Relaxed structures from a DFT study of NO adsorbed on W(110)

They can include metastable forms and reference structures, such as a clean host or a free molecule. Learned potentials proposed many of the starting structures, and made any amorphous part.

A slab (NOW64), relaxed in rev-vdW-DF2 with the first 32 atoms held:
66
Lattice="10.9878 0 0 -3.6626 10.3594 0 0 0 22.5" pbc="T T F"
W 0 0 6
W 2.747 0 6
W 5.494 0 6
W 8.241 0 6
W -0.916 2.59 6
W 1.831 2.59 6
W 4.578 2.59 6
W 7.325 2.59 6
W -1.831 5.18 6
W 0.916 5.18 6
W 3.663 5.18 6
W 6.41 5.18 6
W -2.747 7.769 6
W 0 7.769 6
W 2.747 7.769 6
W 5.494 7.769 6
W 0.916 1.295 8.243
W 3.663 1.295 8.243
W 6.41 1.295 8.243
W 9.156 1.295 8.243
W 0 3.885 8.243
W 2.747 3.885 8.243
W 5.494 3.885 8.243
W 8.241 3.885 8.243
W -0.916 6.475 8.243
W 1.831 6.475 8.243
W 4.578 6.475 8.243
W 7.325 6.475 8.243
W -1.831 9.064 8.243
W 0.916 9.064 8.243
W 3.663 9.064 8.243
W 6.41 9.064 8.243
W -0.004 0.009 10.498
W 2.749 -0.001 10.483
W 8.242 0.001 10.502
W -0.895 2.597 10.466
W 1.835 2.589 10.489
W 4.577 2.589 10.481
W 7.333 2.59 10.499
W -1.832 5.179 10.491
W 0.916 5.18 10.493
W 3.666 5.178 10.488
W 6.408 5.179 10.48
W -0.001 7.771 10.489
W 2.742 7.755 10.465
W 5.479 7.775 10.496
W 8.239 7.771 10.485
W 1.851 10.349 10.508
W -0.002 3.87 12.647
W 8.241 3.903 12.637
W 1.84 6.471 12.642
W 4.577 6.471 12.649
W 0.917 9.062 12.64
W 0.906 1.291 12.661
W 3.66 1.297 12.655
W 9.168 1.263 12.725
W 6.341 1.354 12.706
W 2.745 3.88 12.655
W 5.494 3.893 12.655
W -0.907 6.47 12.651
W 7.323 6.465 12.659
W 6.485 9.016 12.65
W -1.82 9.061 12.657
W 3.679 9.05 12.804
N 7.732 0.547 13.965
O 3.952 9.64 14.662

A slab (NOW64), relaxed in rev-vdW-DF2 with the first 32 atoms held:
66
Lattice="10.9878 0 0 -3.6626 10.3594 0 0 0 22.5" pbc="T T F"
W 0 0 6
W 2.747 0 6
W 5.494 0 6
W 8.241 0 6
W -0.916 2.59 6
W 1.831 2.59 6
W 4.578 2.59 6
W 7.325 2.59 6
W -1.831 5.18 6
W 0.916 5.18 6
W 3.663 5.18 6
W 6.41 5.18 6
W -2.747 7.769 6
W 0 7.769 6
W 2.747 7.769 6
W 5.494 7.769 6
W 0.916 1.295 8.243
W 3.663 1.295 8.243
W 6.41 1.295 8.243
W 9.156 1.295 8.243
W 0 3.885 8.243
W 2.747 3.885 8.243
W 5.494 3.885 8.243
W 8.241 3.885 8.243
W -0.916 6.475 8.243
W 1.831 6.475 8.243
W 4.578 6.475 8.243
W 7.325 6.475 8.243
W -1.831 9.064 8.243
W 0.916 9.064 8.243
W 3.663 9.064 8.243
W 6.41 9.064 8.243
W 5.498 0.014 10.465
W -0.915 2.59 10.491
W 1.832 2.591 10.48
W 4.575 2.592 10.488
W 7.324 2.59 10.494
W 0.908 5.18 10.499
W 3.663 5.18 10.481
W 6.406 5.181 10.489
W 9.135 5.173 10.466
W -2.744 7.761 10.498
W -0.002 7.768 10.501
W 2.727 7.78 10.508
W 5.491 7.77 10.483
W -3.66 10.357 10.485
W -0.901 10.354 10.497
W 4.579 10.358 10.489
W 3.663 1.3 12.649
W 6.4 1.299 12.642
W 0 3.866 12.637
W 8.242 3.899 12.647
W 3.661 9.068 12.64
W 0.918 1.305 12.659
W 9.148 1.299 12.651
W 2.746 3.877 12.656
W 5.495 3.89 12.655
W 1.899 6.416 12.706
W -0.929 6.506 12.722
W 4.58 6.473 12.655
W 7.334 6.479 12.661
W -1.906 9.113 12.651
W 6.398 9.068 12.656
W 0.899 9.08 12.802
N 0.507 7.222 13.964
O 0.618 8.489 14.661

A slab (NOW64), relaxed in rev-vdW-DF2 with the first 32 atoms held:
66
Lattice="10.9878 0 0 -3.6626 10.3594 0 0 0 22.5" pbc="T T F"
W 0 0 6
W 2.747 0 6
W 5.494 0 6
W 8.241 0 6
W -0.916 2.59 6
W 1.831 2.59 6
W 4.578 2.59 6
W 7.325 2.59 6
W -1.831 5.18 6
W 0.916 5.18 6
W 3.663 5.18 6
W 6.41 5.18 6
W -2.747 7.769 6
W 0 7.769 6
W 2.747 7.769 6
W 5.494 7.769 6
W 0.916 1.295 8.243
W 3.663 1.295 8.243
W 6.41 1.295 8.243
W 9.156 1.295 8.243
W 0 3.885 8.243
W 2.747 3.885 8.243
W 5.494 3.885 8.243
W 8.241 3.885 8.243
W -0.916 6.475 8.243
W 1.831 6.475 8.243
W 4.578 6.475 8.243
W 7.325 6.475 8.243
W -1.831 9.064 8.243
W 0.916 9.064 8.243
W 3.663 9.064 8.243
W 6.41 9.064 8.243
W 8.233 0.004 10.495
W 10.984 0.003 10.492
W 1.83 2.593 10.483
W 4.58 2.578 10.488
W 7.31 2.601 10.505
W 10.066 2.596 10.495
W -1.813 5.19 10.461
W 0.923 5.177 10.488
W 3.676 5.17 10.495
W 6.421 5.182 10.488
W -2.746 7.772 10.491
W 0.004 7.767 10.493
W 2.752 7.764 10.488
W 5.49 7.77 10.483
W 1.828 10.339 10.461
W -0.918 10.358 10.491
W 3.664 1.287 12.635
W -0.914 6.457 12.644
W 7.333 6.476 12.635
W 0.933 9.069 12.644
W 9.223 1.248 12.661
W 0.922 1.292 12.662
W 6.421 1.271 12.704
W 0 3.877 12.659
W 2.731 3.885 12.655
W 8.268 3.883 12.704
W 1.828 6.477 12.659
W 4.573 6.49 12.655
W -1.824 9.06 12.654
W 3.67 9.067 12.659
W 6.415 9.06 12.662
W 5.424 3.934 12.794
N 6.943 2.861 13.939
O 5.923 3.582 14.68

A slab (NOW64), relaxed in rev-vdW-DF2 with the first 32 atoms held:
66
Lattice="10.9878 0 0 -3.6626 10.3594 0 0 0 22.5" pbc="T T F"
W 0 0 6
W 2.747 0 6
W 5.494 0 6
W 8.241 0 6
W -0.916 2.59 6
W 1.831 2.59 6
W 4.578 2.59 6
W 7.325 2.59 6
W -1.831 5.18 6
W 0.916 5.18 6
W 3.663 5.18 6
W 6.41 5.18 6
W -2.747 7.769 6
W 0 7.769 6
W 2.747 7.769 6
W 5.494 7.769 6
W 0.916 1.295 8.243
W 3.663 1.295 8.243
W 6.41 1.295 8.243
W 9.156 1.295 8.243
W 0 3.885 8.243
W 2.747 3.885 8.243
W 5.494 3.885 8.243
W 8.241 3.885 8.243
W -0.916 6.475 8.243
W 1.831 6.475 8.243
W 4.578 6.475 8.243
W 7.325 6.475 8.243
W -1.831 9.064 8.243
W 0.916 9.064 8.243
W 3.663 9.064 8.243
W 6.41 9.064 8.243
W 2.745 0.004 10.494
W 5.494 0.005 10.488
W 8.24 0 10.487
W 10.983 0.002 10.494
W -0.913 2.59 10.483
W 1.824 2.593 10.478
W 4.564 2.591 10.481
W 7.326 2.585 10.489
W 0.918 5.172 10.489
W 3.663 5.174 10.506
W 6.402 5.183 10.505
W 9.151 5.185 10.493
W -2.752 7.784 10.471
W -0.005 7.772 10.485
W 2.747 7.775 10.488
W 5.495 7.773 10.494
W 3.658 1.31 12.637
W 6.411 1.293 12.635
W -0.927 6.484 12.635
W 1.745 6.54 12.642
W -1.861 9.069 12.646
W 0.918 1.311 12.658
W 9.169 1.273 12.661
W 8.321 3.821 12.687
W 0.034 3.891 12.655
W 2.754 3.902 12.72
W 5.558 3.871 12.745
W 4.471 6.529 12.701
W 7.299 6.452 12.725
W 0.898 9.084 12.658
W 3.653 9.064 12.666
W 6.388 9.06 12.662
N 6.987 4.828 13.804
O 4.146 4.876 13.878
